Relaxed surfaces of VTiMg2Rh4 (Fd-3m)

Miller indices refer to the conventional cell with roughly a = 12.2 Å. A slab's termination, or an adsorbate's site, needn't be the most stable one. Unless it was free, the lattice is the bulk crystal's, which may come from another functional.

A (110) slab (24 Mg, 48 Rh, 12 Ti and 12 V atoms), relaxed in PBEsol with the first 32 atoms held:
96
Lattice="8.5903 0 0 0 12.1485 0 0 0 25.4618" pbc="T T F"
V 0 0 11.645
V 4.295 0 11.645
Rh 2.148 1.519 11.645
Rh 6.443 1.485 11.645
Mg 0.001 3.036 11.645
Mg 4.294 3.036 11.645
Rh 2.148 4.522 11.645
Rh 6.443 4.556 11.645
Ti 0 6.074 11.645
Ti 4.295 6.074 11.645
Rh 2.148 7.593 11.645
Rh 6.443 7.627 11.645
Mg 4.296 9.112 11.645
Mg 8.589 9.112 11.645
Rh 6.443 10.63 11.645
Rh 2.148 10.664 11.645
Mg 2.148 0.001 13.791
Mg 6.443 -0.001 13.791
Rh 0.024 1.519 13.769
Rh 4.271 1.519 13.769
V 2.148 3.037 13.793
Ti 6.443 3.037 13.793
Rh 0.024 4.556 13.817
Rh 4.271 4.556 13.817
Mg 2.148 6.073 13.794
Mg 6.443 6.075 13.794
Rh 4.319 7.593 13.817
Rh 8.566 7.593 13.817
Ti 2.148 9.111 13.793
V 6.443 9.111 13.793
Rh 4.319 10.63 13.769
Rh 8.566 10.63 13.769
Mg 4.308 3.088 6.863
Mg 8.578 3.088 6.863
Mg 0.013 9.06 6.863
Mg 4.282 9.06 6.863
Rh 6.443 1.502 7.448
Rh 2.148 10.646 7.448
Ti 0 0 7.477
Ti 4.295 0 7.477
Rh 2.148 1.547 7.477
Rh 2.148 4.604 7.482
Rh 6.443 4.65 7.457
Rh 2.148 7.498 7.457
Rh 6.443 7.545 7.482
Rh 6.443 10.601 7.477
V 0 6.074 7.568
V 4.295 6.074 7.568
V 2.148 3.042 9.326
V 6.443 9.106 9.326
Ti 6.443 3.037 9.365
Ti 2.148 9.112 9.365
Mg 6.443 0.003 9.538
Rh 0.024 1.549 9.501
Rh 4.271 1.549 9.501
Rh 0.023 4.502 9.455
Rh 4.273 4.502 9.455
Rh 4.318 7.647 9.455
Rh 8.568 7.647 9.455
Rh 4.319 10.6 9.501
Rh 8.566 10.6 9.501
Mg 2.148 12.146 9.538
Mg 2.148 6.076 9.564
Mg 6.443 6.073 9.564
Rh 2.148 1.52 15.946
Mg 4.31 3.039 15.887
Mg 8.576 3.039 15.887
Rh 2.148 4.599 15.941
Rh 6.443 7.549 15.941
Mg 0.014 9.11 15.887
Mg 4.281 9.11 15.887
Rh 6.443 10.628 15.946
Rh 6.443 1.479 15.978
Rh 6.443 4.644 15.975
Rh 2.148 7.504 15.975
Rh 2.148 10.67 15.978
Ti 0 0 16.082
Ti 4.295 0 16.082
V 0 6.074 16.106
V 4.295 6.074 16.106
V 2.148 3.045 17.851
V 6.443 9.103 17.851
Rh 0.024 1.578 17.991
Rh 4.271 1.578 17.991
Ti 6.443 3.043 17.978
Rh 0.022 4.546 17.951
Rh 4.273 4.546 17.951
Rh 4.318 7.602 17.951
Rh 8.568 7.602 17.951
Ti 2.148 9.106 17.978
Rh 4.32 10.57 17.991
Rh 8.566 10.57 17.991
Mg 2.148 0.013 18.564
Mg 2.148 6.062 18.579
Mg 6.443 6.087 18.579
Mg 6.443 12.136 18.564

A (331) slab (32 Mg, 64 Rh, 16 Ti and 16 V atoms), relaxed in PBEsol with the first 44 atoms held:
128
Lattice="8.5903 0 0 4.2951 18.7221 0 0 0 25.847" pbc="T T F"
Rh 4.319 8.863 11.158
Rh 8.566 8.863 11.158
Rh 6.443 18.229 11.181
Rh 10.738 18.196 11.189
Mg 2.148 7.389 11.528
Mg 6.443 7.391 11.528
Mg 4.294 16.75 11.53
Mg 8.592 16.75 11.53
Rh 4.271 5.907 11.855
Rh 8.614 5.907 11.855
Rh 6.443 15.24 11.886
Rh 10.738 15.273 11.878
V 2.148 4.434 12.226
Ti 6.443 4.434 12.226
V 4.295 13.795 12.226
V 8.59 13.795 12.226
Rh 4.271 2.962 12.598
Rh 8.614 2.962 12.598
Rh 6.443 12.317 12.575
Rh 10.738 12.35 12.567
Mg 2.148 1.479 12.924
Mg 6.443 1.477 12.925
Mg 4.296 10.84 12.923
Mg 8.589 10.84 12.923
Rh 4.319 0.005 13.295
Rh 8.566 0.005 13.295
Rh 2.148 9.361 13.271
Rh 6.443 9.394 13.264
Ti 4.295 7.883 13.62
Ti 8.59 7.883 13.62
Ti 6.443 17.244 13.62
V 10.738 17.244 13.62
Rh 4.271 15.76 13.945
Rh 8.614 15.76 13.945
Rh 2.148 6.372 13.976
Rh 6.443 6.405 13.968
Mg 4.294 4.926 14.317
Mg 8.592 4.926 14.317
Mg 6.443 14.287 14.316
Mg 10.738 14.289 14.315
Rh 4.319 12.804 14.642
Rh 8.566 12.804 14.642
Rh 2.148 3.449 14.665
Rh 6.443 3.416 14.673
Mg 2.148 6.44 7.231
Mg 6.443 6.476 7.237
Rh 4.271 4.938 7.942
Rh 8.615 4.938 7.942
Rh 6.443 14.168 7.873
Rh 10.738 14.469 7.963
Ti 6.443 3.448 8.18
Mg 2.148 0.367 8.278
Mg 6.443 0.352 8.256
V 2.148 3.459 8.302
Mg 4.278 9.66 8.298
Mg 8.607 9.66 8.298
Ti 4.305 12.8 8.254
Ti 8.581 12.8 8.254
Rh 4.275 2.011 8.488
Rh 8.611 2.011 8.488
Rh 10.738 11.349 8.509
Rh 6.443 11.276 8.565
Rh 2.148 8.265 9.172
Rh 6.443 8.313 9.197
Rh 4.254 17.662 9.15
Rh 8.631 17.662 9.15
V 4.301 6.901 9.357
V 8.585 6.901 9.357
Ti 6.443 16.221 9.422
V 10.738 16.268 9.462
Rh 2.148 5.404 9.833
Rh 6.443 5.443 9.787
Rh 4.298 14.804 9.773
Rh 8.587 14.804 9.773
Mg 4.309 3.913 10.224
Mg 8.576 3.913 10.224
Mg 6.443 13.282 10.22
Mg 10.738 13.303 10.199
Rh 2.148 2.425 10.484
Rh 6.443 2.381 10.458
Rh 4.309 11.773 10.504
Rh 8.576 11.773 10.504
Ti 4.297 0.917 10.709
Ti 8.588 0.917 10.709
V 6.443 10.293 10.742
Ti 10.738 10.293 10.747
V 4.289 2.03 15.125
V 8.596 2.03 15.125
Ti 10.738 11.399 15.131
V 6.443 11.404 15.17
Rh 6.443 0.573 15.327
Rh 2.148 0.606 15.37
Rh 4.316 9.95 15.387
Rh 8.569 9.95 15.387
Mg 2.148 8.395 15.613
Mg 6.443 8.397 15.615
Mg 4.313 17.746 15.627
Mg 8.572 17.746 15.627
Rh 4.285 6.896 16.069
Rh 8.601 6.896 16.069
Rh 10.738 16.24 16.073
Rh 6.443 16.208 16.165
Ti 4.29 14.809 16.439
Ti 8.595 14.809 16.439
V 2.148 5.422 16.505
Ti 6.443 5.431 16.476
Rh 4.254 3.997 16.663
Rh 8.632 3.997 16.663
Rh 6.443 13.278 16.668
Rh 10.738 13.329 16.694
Rh 4.305 1.033 17.289
Rh 8.58 1.033 17.289
Rh 6.443 10.312 17.322
Rh 10.738 10.262 17.359
V 10.738 18.274 17.461
Mg 2.148 2.648 17.588
Mg 6.443 2.646 17.574
V 4.293 8.856 17.555
V 8.593 8.856 17.555
Mg 4.28 11.913 17.598
Mg 8.605 11.913 17.598
Ti 6.443 18.233 17.609
Rh 2.148 7.412 17.909
Rh 6.443 7.489 17.945
Rh 4.163 16.952 17.985
Rh 8.723 16.952 17.985
Mg 4.292 5.9 18.632
Mg 8.594 5.9 18.632

A (211) slab (40 Mg, 80 Rh, 20 Ti and 20 V atoms), relaxed in PBEsol:
160
Lattice="8.5903 0 0 0 21.0418 0 0 0 27.1267" pbc="T T F"
Mg 0.082 8.853 7.118
Mg 8.519 19.344 7.1
Rh 8.482 0.938 7.635
Rh 0.116 11.503 7.635
Rh 8.579 16.699 7.623
Ti 0.013 3.67 7.671
Rh 0.011 6.263 7.677
V 8.579 14.255 7.772
Mg 2.486 5.388 8.196
Mg 6.132 5.37 8.193
Mg 2.444 15.869 8.164
Mg 6.122 15.878 8.171
Ti 2.061 0.021 8.668
Rh 2.027 2.753 8.692
Rh 2.18 8.005 8.738
Rh 6.461 7.968 8.727
Ti 6.532 10.535 8.653
Rh 6.586 13.256 8.685
Rh 2.077 18.525 8.662
Rh 6.452 18.555 8.684
V 6.549 0.008 8.812
Rh 6.562 2.745 8.755
V 2.029 10.52 8.785
Rh 2.012 13.261 8.753
Mg 4.3 1.808 9.538
Mg 4.289 12.31 9.5
V 0.02 7.069 9.762
V 4.314 7.107 9.79
Rh 0.007 9.637 9.828
Rh 4.283 9.67 9.768
Ti 4.277 17.633 9.777
Ti 8.576 17.598 9.801
Rh 4.307 20.233 9.814
Rh 4.325 4.473 9.887
Rh 8.566 4.512 9.895
Rh 0.021 15.019 9.9
Rh 4.265 14.954 9.869
Rh 8.581 20.218 9.875
Mg 0.012 1.805 9.984
Mg 8.579 12.316 9.995
Ti 2.184 3.57 11.02
V 6.406 3.579 10.996
Rh 2.156 6.153 11.02
V 2.191 14.089 10.995
Ti 6.394 14.08 11.02
Rh 6.427 16.659 11.037
Rh 2.2 0.865 11.093
Rh 6.394 0.899 11.115
Rh 6.445 6.131 11.065
Mg 2.17 8.777 11.132
Mg 6.425 8.775 11.116
Rh 2.201 11.438 11.073
Rh 6.384 11.404 11.051
Rh 2.151 16.64 11.084
Mg 2.167 19.294 11.103
Mg 6.417 19.295 11.125
Rh 4.33 2.589 12.249
V 0.005 0.011 12.344
V 4.288 0.012 12.296
Mg 0.007 5.293 12.341
Mg 4.297 5.26 12.32
Rh 4.328 7.861 12.323
Rh 8.567 7.889 12.311
Ti 4.302 10.531 12.288
Ti 8.586 10.528 12.341
Rh 4.26 13.154 12.291
Mg 4.293 15.791 12.311
Rh 0.023 18.457 12.333
Rh 8.561 2.64 12.351
Rh 0.028 13.21 12.377
Mg 8.583 15.826 12.355
Rh 4.261 18.435 12.355
Mg 2.162 1.751 13.546
Rh 6.444 4.404 13.528
Mg 6.428 12.267 13.537
Rh 6.434 20.194 13.545
Mg 6.428 1.761 13.59
Rh 2.154 4.376 13.553
Ti 2.158 7.014 13.563
V 6.437 7.014 13.563
Rh 6.444 9.624 13.599
Rh 2.154 9.652 13.573
Mg 2.162 12.277 13.58
Rh 2.149 14.905 13.559
Rh 6.434 14.876 13.582
V 2.157 17.535 13.563
Ti 6.427 17.535 13.563
Rh 2.149 20.165 13.567
Rh 0.028 0.818 14.749
Rh 4.26 0.874 14.836
Ti 4.302 3.497 14.838
Ti 8.586 3.5 14.786
Rh 8.567 6.139 14.816
Rh 4.328 6.167 14.804
Mg 0.007 8.735 14.786
Mg 4.297 8.767 14.807
Rh 8.561 11.388 14.776
V 0.005 14.017 14.783
V 4.288 14.016 14.831
Rh 0.023 16.612 14.793
Rh 4.261 16.635 14.772
Mg 8.583 19.244 14.772
Mg 4.293 19.279 14.816
Rh 4.33 11.439 14.878
Mg 2.17 5.25 15.994
Mg 6.425 5.253 16.011
Rh 6.394 13.129 16.012
Rh 2.2 13.163 16.034
Mg 2.167 15.776 16.024
Mg 6.417 15.775 16.002
Rh 2.151 18.43 16.042
Rh 2.201 2.59 16.053
Rh 6.384 2.624 16.076
Rh 2.156 7.874 16.106
Rh 6.445 7.897 16.061
V 6.406 10.449 16.131
Ti 2.184 10.458 16.106
Rh 6.427 18.411 16.089
V 2.191 20.981 16.132
Ti 6.394 20.99 16.106
Mg 8.579 1.711 17.132
Mg 0.012 12.223 17.143
Rh 8.566 9.516 17.232
Rh 4.325 9.555 17.24
Rh 0.021 20.05 17.226
Rh 0.007 4.391 17.298
V 4.314 6.921 17.337
Rh 4.307 14.837 17.313
Rh 8.581 14.852 17.251
Ti 4.277 17.437 17.349
Ti 8.576 17.471 17.326
Rh 4.265 20.116 17.258
Rh 4.283 4.358 17.359
V 0.02 6.959 17.364
Mg 4.289 1.718 17.627
Mg 4.3 12.22 17.589
V 2.029 3.508 18.341
V 6.549 14.02 18.315
Rh 2.012 0.767 18.373
Rh 6.586 0.772 18.442
Rh 2.18 6.023 18.389
Rh 6.461 6.06 18.4
Rh 2.027 11.275 18.435
Rh 6.562 11.283 18.372
Rh 6.452 16.515 18.442
Ti 6.532 3.493 18.474
Ti 2.061 14.006 18.458
Rh 2.077 16.545 18.465
Mg 2.486 8.64 18.931
Mg 6.132 8.658 18.934
Mg 2.444 19.201 18.963
Mg 6.122 19.192 18.956
V 8.579 20.815 19.354
Rh 0.116 2.525 19.492
Rh 0.011 7.765 19.45
Ti 0.013 10.358 19.456
Rh 8.482 13.09 19.492
Rh 8.579 18.37 19.504
Mg 0.082 5.175 20.009
Mg 8.519 15.725 20.027

A (531) slab (40 Mg, 80 Rh, 20 Ti and 20 V atoms), relaxed in PBEsol with the first 60 atoms held:
160
Lattice="14.8788 0 0 -2.4798 14.6707 0 0 0 24.9689" pbc="T T F"
Rh 1.254 1.455 10.659
Rh 8.693 1.497 10.682
Rh 0.028 8.793 10.705
Rh 7.439 8.802 10.688
Ti 0 3.772 10.945
V 7.439 3.772 10.945
Ti -1.24 11.108 10.945
Ti 6.2 11.108 10.945
Rh 6.186 6.047 11.207
Rh 13.625 6.09 11.23
Rh 4.96 13.413 11.201
Rh 12.371 13.423 11.184
Mg 6.199 1.049 11.458
Mg 13.638 1.047 11.457
Mg 4.958 8.383 11.459
Mg 12.399 8.383 11.459
Rh 4.96 3.353 11.715
Rh 12.371 3.363 11.698
Rh 3.706 10.658 11.72
Rh 11.145 10.7 11.743
V 3.72 5.659 11.971
V 11.159 5.659 11.971
Ti 2.48 12.994 11.971
V 9.919 12.994 11.971
Rh 11.173 0.617 12.199
Rh 3.734 0.659 12.222
Rh 2.48 7.964 12.228
Rh 9.947 7.955 12.245
Mg 2.481 2.934 12.484
Mg 9.919 2.935 12.483
Mg 1.241 10.268 12.485
Mg 8.68 10.27 12.486
Rh 8.693 5.228 12.713
Rh 1.254 5.27 12.736
Rh 0 12.575 12.741
Rh 7.467 12.566 12.759
Ti 1.24 0.21 12.998
Ti 8.679 0.21 12.998
V 0 7.545 12.998
Ti 7.439 7.545 12.998
Rh 7.412 2.524 13.238
Rh 0 2.515 13.255
Rh -1.254 9.82 13.261
Rh 6.186 9.862 13.283
Mg 6.199 4.819 13.51
Mg 13.638 4.822 13.512
Mg 4.96 12.155 13.513
Mg 12.398 12.155 13.512
Rh 4.932 7.135 13.751
Rh 12.399 7.126 13.768
Rh 11.145 14.431 13.774
Rh 3.706 14.473 13.797
V 4.96 2.096 14.025
Ti 12.399 2.096 14.025
V 3.72 9.431 14.025
V 11.159 9.431 14.025
Rh 3.734 4.39 14.253
Rh 11.173 4.432 14.276
Rh 2.507 11.727 14.299
Rh 9.919 11.737 14.282
Mg 11.193 8.154 7.237
Mg 12.515 0.748 7.25
Rh 11.09 2.958 7.831
Rh 9.769 10.398 7.793
Rh 3.825 2.593 7.898
Mg 8.515 2.625 7.887
Mg -0.14 9.989 7.921
Mg 7.232 9.966 7.877
Rh 2.53 10.057 7.883
Mg 1.13 2.585 7.953
Ti 2.438 5.452 8.07
Rh 2.522 0.241 8.239
Rh 10.029 0.311 8.225
V 9.884 5.305 8.203
Rh 8.751 7.643 8.215
Rh 1.312 7.66 8.228
V 8.656 12.635 8.157
V 1.215 12.68 8.174
Rh 0.177 4.972 8.744
Rh 7.586 4.978 8.824
Rh -1.066 12.356 8.772
Rh 6.357 12.36 8.77
V 0.184 0.005 9.033
Ti 7.533 0.023 8.962
Ti -1.077 7.328 8.978
Ti 6.285 7.344 8.965
Mg 11.291 11.962 9.106
Rh 13.688 2.164 9.18
Rh 6.281 2.251 9.248
Mg 5.046 4.584 9.165
Mg 12.524 4.591 9.167
Rh 4.998 9.55 9.205
Rh 12.445 9.537 9.157
Mg 3.825 11.94 9.154
Rh 2.507 14.24 9.599
Rh 11.217 6.836 9.65
Rh 3.746 6.883 9.664
Rh 9.982 14.199 9.663
V 11.178 1.846 9.787
Ti 9.932 9.195 9.833
V 3.752 1.858 9.915
V 2.517 9.201 9.903
Rh 2.569 4.136 10.161
Rh 9.975 4.133 10.217
Rh 1.31 11.454 10.156
Rh 8.755 11.513 10.214
Mg 1.282 6.488 10.505
Mg 8.722 6.508 10.505
Mg 0.056 13.828 10.52
Mg 7.479 13.844 10.501
Mg 2.437 6.699 14.484
Mg 9.859 6.712 14.46
Mg 1.182 14.031 14.462
Mg 8.619 14.057 14.465
Rh 1.204 9.039 14.748
Rh 2.463 1.732 14.771
Rh 9.871 1.737 14.815
Rh 8.641 9.103 14.821
Ti 1.231 4.012 15.136
Ti 8.642 4.024 15.09
Ti -0.01 11.349 15.138
V 7.417 11.356 15.061
Rh -0.084 6.356 15.327
Rh 7.385 6.342 15.361
Rh 6.145 13.615 15.38
Rh -1.324 13.682 15.363
Rh 6.127 3.604 15.739
Rh 4.885 11.005 15.743
Mg 7.339 1.242 15.808
Mg -0.123 1.25 15.833
Rh 13.588 3.681 15.795
Mg -1.354 8.608 15.82
Mg 6.118 8.639 15.785
Rh 12.311 11.003 15.772
V 12.242 5.865 15.915
V 3.596 13.172 15.926
V 10.968 13.178 15.928
Ti 4.86 5.86 16
Rh 4.816 0.842 16.147
Rh 12.242 0.851 16.221
Rh 3.595 8.248 16.162
Rh 11.004 8.214 16.162
Rh 9.93 5.564 16.738
Rh 8.67 12.915 16.735
V 2.519 0.568 16.819
Rh 2.399 5.52 16.77
Rh 1.188 12.933 16.755
Ti 9.949 0.476 16.925
Ti 8.729 7.79 16.901
Ti 1.299 7.877 16.9
Mg 11.341 3.252 17.045
Mg 10.044 10.585 17.037
Rh 8.713 3.014 17.125
Mg 3.92 3.217 17.088
Mg 2.679 10.641 17.099
Rh 7.346 10.585 17.079
Rh 1.38 2.802 17.182
Rh 0.113 10.239 17.163
Mg -0.092 5.025 17.724
Mg -1.34 12.428 17.72

A (331) slab (32 Mg, 64 Rh, 16 Ti and 16 V atoms), relaxed in PBEsol with the first 48 atoms held:
128
Lattice="8.5903 0 0 4.2951 18.7221 0 0 0 25.5234" pbc="T T F"
Ti 4.295 0.985 10.834
Ti 8.59 0.985 10.834
V 6.443 10.346 10.834
Ti 10.738 10.346 10.834
Rh 4.319 8.863 11.159
Rh 8.566 8.863 11.159
Rh 6.443 18.229 11.182
Rh 10.738 18.196 11.19
Mg 2.148 7.389 11.53
Mg 6.443 7.391 11.529
Mg 4.294 16.75 11.531
Mg 8.592 16.75 11.531
Rh 4.271 5.907 11.856
Rh 8.614 5.907 11.856
Rh 6.443 15.24 11.887
Rh 10.738 15.273 11.879
V 2.148 4.434 12.228
Ti 6.443 4.434 12.228
V 4.295 13.795 12.228
V 8.59 13.795 12.228
Rh 4.271 2.962 12.599
Rh 8.614 2.962 12.599
Rh 6.443 12.317 12.576
Rh 10.738 12.35 12.568
Mg 2.148 1.479 12.925
Mg 6.443 1.477 12.926
Mg 4.296 10.84 12.924
Mg 8.589 10.84 12.924
Rh 4.319 0.005 13.296
Rh 8.566 0.005 13.296
Rh 2.148 9.361 13.273
Rh 6.443 9.394 13.265
Ti 4.295 7.883 13.621
Ti 8.59 7.883 13.621
Ti 6.443 17.244 13.621
V 10.738 17.244 13.621
Rh 4.271 15.76 13.946
Rh 8.614 15.76 13.946
Rh 2.148 6.372 13.977
Rh 6.443 6.405 13.969
Mg 4.294 4.926 14.318
Mg 8.592 4.926 14.318
Mg 6.443 14.287 14.317
Mg 10.738 14.289 14.316
Rh 4.319 12.804 14.643
Rh 8.566 12.804 14.643
Rh 2.148 3.449 14.666
Rh 6.443 3.416 14.674
Mg 4.286 15.863 7.249
Mg 8.6 15.863 7.249
Mg 2.148 6.473 7.253
Mg 6.443 6.501 7.256
Rh 4.269 4.944 7.943
Rh 8.616 4.944 7.943
Rh 6.443 14.26 7.888
Rh 10.738 14.333 7.934
Ti 6.443 3.453 8.185
Ti 4.294 12.792 8.219
Ti 8.591 12.792 8.219
Mg 2.148 0.366 8.296
Mg 6.443 0.361 8.294
V 2.148 3.473 8.304
Mg 4.282 9.668 8.311
Mg 8.604 9.668 8.311
Rh 4.272 2.006 8.538
Rh 8.614 2.006 8.538
Rh 6.443 11.269 8.611
Rh 10.738 11.325 8.556
Rh 2.148 8.293 9.195
Rh 6.443 8.332 9.216
Rh 4.259 17.706 9.179
Rh 8.626 17.706 9.179
V 4.302 6.925 9.36
V 8.583 6.925 9.36
Ti 6.443 16.283 9.385
V 10.738 16.31 9.364
Rh 2.148 5.411 9.832
Rh 6.443 5.447 9.785
Rh 4.284 14.776 9.822
Rh 8.602 14.776 9.822
Mg 4.309 3.936 10.225
Mg 8.577 3.936 10.225
Mg 6.443 13.298 10.21
Mg 10.738 13.299 10.215
Rh 2.148 2.449 10.501
Rh 6.443 2.405 10.475
Rh 4.314 11.782 10.516
Rh 8.571 11.782 10.516
Ti 10.738 11.401 15.132
V 4.291 2.055 15.157
V 8.594 2.055 15.157
V 6.443 11.411 15.161
Rh 6.443 0.572 15.33
Rh 2.148 0.61 15.375
Rh 4.311 9.941 15.383
Rh 8.574 9.941 15.383
Mg 2.148 8.365 15.626
Mg 6.443 8.378 15.62
Mg 4.315 17.746 15.631
Mg 8.571 17.746 15.631
Rh 10.738 16.24 16.063
Rh 4.297 6.823 16.158
Rh 8.588 6.823 16.158
Rh 6.443 16.206 16.161
V 2.148 5.441 16.397
Ti 6.443 5.454 16.449
Ti 4.291 14.811 16.441
Ti 8.594 14.811 16.441
Rh 4.256 3.96 16.659
Rh 8.629 3.96 16.659
Rh 6.443 13.273 16.671
Rh 10.738 13.324 16.696
Rh 4.301 1.001 17.302
Rh 8.584 1.001 17.302
Rh 6.443 10.33 17.299
Rh 10.738 10.242 17.363
V 4.286 8.851 17.499
V 8.6 8.851 17.499
V 10.738 18.282 17.465
Mg 2.148 2.628 17.606
Mg 6.443 2.606 17.58
Mg 4.275 11.911 17.597
Mg 8.61 11.911 17.597
Ti 6.443 18.232 17.614
Rh 2.148 7.366 17.913
Rh 6.443 7.615 17.991
Rh 4.147 16.907 17.98
Rh 8.739 16.907 17.98

A (531) slab (40 Mg, 80 Rh, 20 Ti and 20 V atoms), relaxed in PBEsol with the first 64 atoms held:
160
Lattice="14.8788 0 0 -2.4798 14.6707 0 0 0 24.7404" pbc="T T F"
Mg 1.241 6.498 10.432
Mg 8.68 6.496 10.431
Mg 0 13.833 10.43
Mg 7.441 13.833 10.431
Rh 1.254 1.455 10.659
Rh 8.693 1.497 10.682
Rh 0.028 8.793 10.705
Rh 7.439 8.802 10.688
Ti 0 3.772 10.945
V 7.439 3.772 10.945
Ti -1.24 11.108 10.945
Ti 6.2 11.108 10.945
Rh 6.186 6.047 11.207
Rh 13.625 6.09 11.23
Rh 4.96 13.413 11.201
Rh 12.371 13.423 11.184
Mg 6.199 1.049 11.458
Mg 13.638 1.047 11.457
Mg 4.958 8.383 11.459
Mg 12.399 8.383 11.459
Rh 4.96 3.353 11.715
Rh 12.371 3.363 11.698
Rh 3.706 10.658 11.72
Rh 11.145 10.7 11.743
V 3.72 5.659 11.971
V 11.159 5.659 11.971
Ti 2.48 12.994 11.971
V 9.919 12.994 11.971
Rh 11.173 0.617 12.199
Rh 3.734 0.659 12.222
Rh 2.48 7.964 12.228
Rh 9.947 7.955 12.245
Mg 2.481 2.934 12.484
Mg 9.919 2.935 12.483
Mg 1.241 10.268 12.485
Mg 8.68 10.27 12.486
Rh 8.693 5.228 12.713
Rh 1.254 5.27 12.736
Rh 0 12.575 12.741
Rh 7.467 12.566 12.759
Ti 1.24 0.21 12.998
Ti 8.679 0.21 12.998
V 0 7.545 12.998
Ti 7.439 7.545 12.998
Rh 7.412 2.524 13.238
Rh 0 2.515 13.255
Rh -1.254 9.82 13.261
Rh 6.186 9.862 13.283
Mg 6.199 4.819 13.51
Mg 13.638 4.822 13.512
Mg 4.96 12.155 13.513
Mg 12.398 12.155 13.512
Rh 4.932 7.135 13.751
Rh 12.399 7.126 13.768
Rh 11.145 14.431 13.774
Rh 3.706 14.473 13.797
V 4.96 2.096 14.025
Ti 12.399 2.096 14.025
V 3.72 9.431 14.025
V 11.159 9.431 14.025
Rh 3.734 4.39 14.253
Rh 11.173 4.432 14.276
Rh 2.507 11.727 14.299
Rh 9.919 11.737 14.282
Mg 12.51 0.74 7.242
Mg 5.013 0.763 7.231
Mg 11.191 8.145 7.228
Mg 3.784 8.182 7.226
Rh 3.602 2.911 7.836
Rh 11.065 2.944 7.821
Rh 2.341 10.339 7.808
Rh 9.753 10.385 7.786
Mg 1.013 2.558 7.871
Mg 8.486 2.592 7.871
Mg 7.213 9.932 7.864
Mg -0.229 9.972 7.86
Ti 2.414 5.335 8.06
V 1.193 12.624 8.143
V 8.645 12.613 8.135
Rh 2.514 0.29 8.199
Rh 10.023 0.301 8.187
V 9.875 5.28 8.181
Rh 8.748 7.631 8.177
Rh 1.319 7.698 8.191
Rh 0.13 4.975 8.73
Rh 6.347 12.33 8.739
Rh -1.104 12.373 8.74
Rh 7.572 4.943 8.797
V 0.127 0.011 9.029
Ti -1.119 7.336 8.973
Ti 6.308 7.316 8.97
Ti 5.082 14.667 8.97
Mg 11.27 11.953 9.117
Rh 6.221 2.215 9.209
Rh 13.653 2.164 9.189
Mg 5.04 4.588 9.179
Mg 12.496 4.584 9.174
Rh 4.96 9.539 9.188
Rh 12.417 9.534 9.163
Mg 3.816 11.942 9.156
Rh 2.503 14.216 9.627
Rh 11.2 6.831 9.652
Rh 3.749 6.877 9.667
Rh 9.968 14.195 9.664
V 3.724 1.84 9.795
V 11.16 1.838 9.784
V 2.486 9.189 9.79
Ti 9.916 9.182 9.829
Rh 2.541 4.145 10.205
Rh 9.963 4.128 10.211
Rh 1.283 11.459 10.181
Rh 8.745 11.51 10.207
Mg 2.431 6.706 14.474
Mg 9.863 6.71 14.461
Mg 1.173 14.037 14.459
Mg 8.624 14.054 14.463
Rh 2.458 1.747 14.783
Rh 9.871 1.731 14.817
Rh 1.195 9.053 14.772
Rh 8.637 9.097 14.823
Ti 1.207 4.029 15.105
Ti 8.644 4.021 15.088
Ti -0.032 11.365 15.113
V 7.419 11.354 15.055
Rh -0.071 6.342 15.343
Rh 7.385 6.335 15.361
Rh 6.146 13.605 15.382
Rh -1.316 13.653 15.414
Rh 6.124 3.594 15.736
Rh 4.882 10.997 15.74
Rh 12.3 10.976 15.746
Mg -0.125 1.245 15.804
Mg 7.338 1.232 15.813
Rh 13.599 3.681 15.786
Mg -1.359 8.596 15.794
Mg 6.108 8.629 15.792
V 12.27 5.851 15.902
V 3.578 13.167 15.92
V 11.014 13.16 15.914
Ti 4.845 5.855 15.996
Rh 4.808 0.839 16.146
Rh 12.25 0.845 16.215
Rh 3.575 8.231 16.165
Rh 11.004 8.21 16.163
Rh 2.451 5.486 16.733
Rh 9.939 5.55 16.734
Rh 1.247 12.914 16.732
Rh 8.683 12.902 16.722
V 2.49 0.571 16.794
Ti 9.956 0.45 16.92
Ti 1.263 7.839 16.882
Ti 8.73 7.769 16.898
Mg 11.339 3.234 17.029
Mg 10.036 10.572 17.032
Rh 1.348 2.84 17.145
Rh 8.706 3.017 17.119
Mg 3.924 3.186 17.084
Rh 0.07 10.274 17.123
Mg 2.668 10.6 17.069
Rh 7.338 10.578 17.072
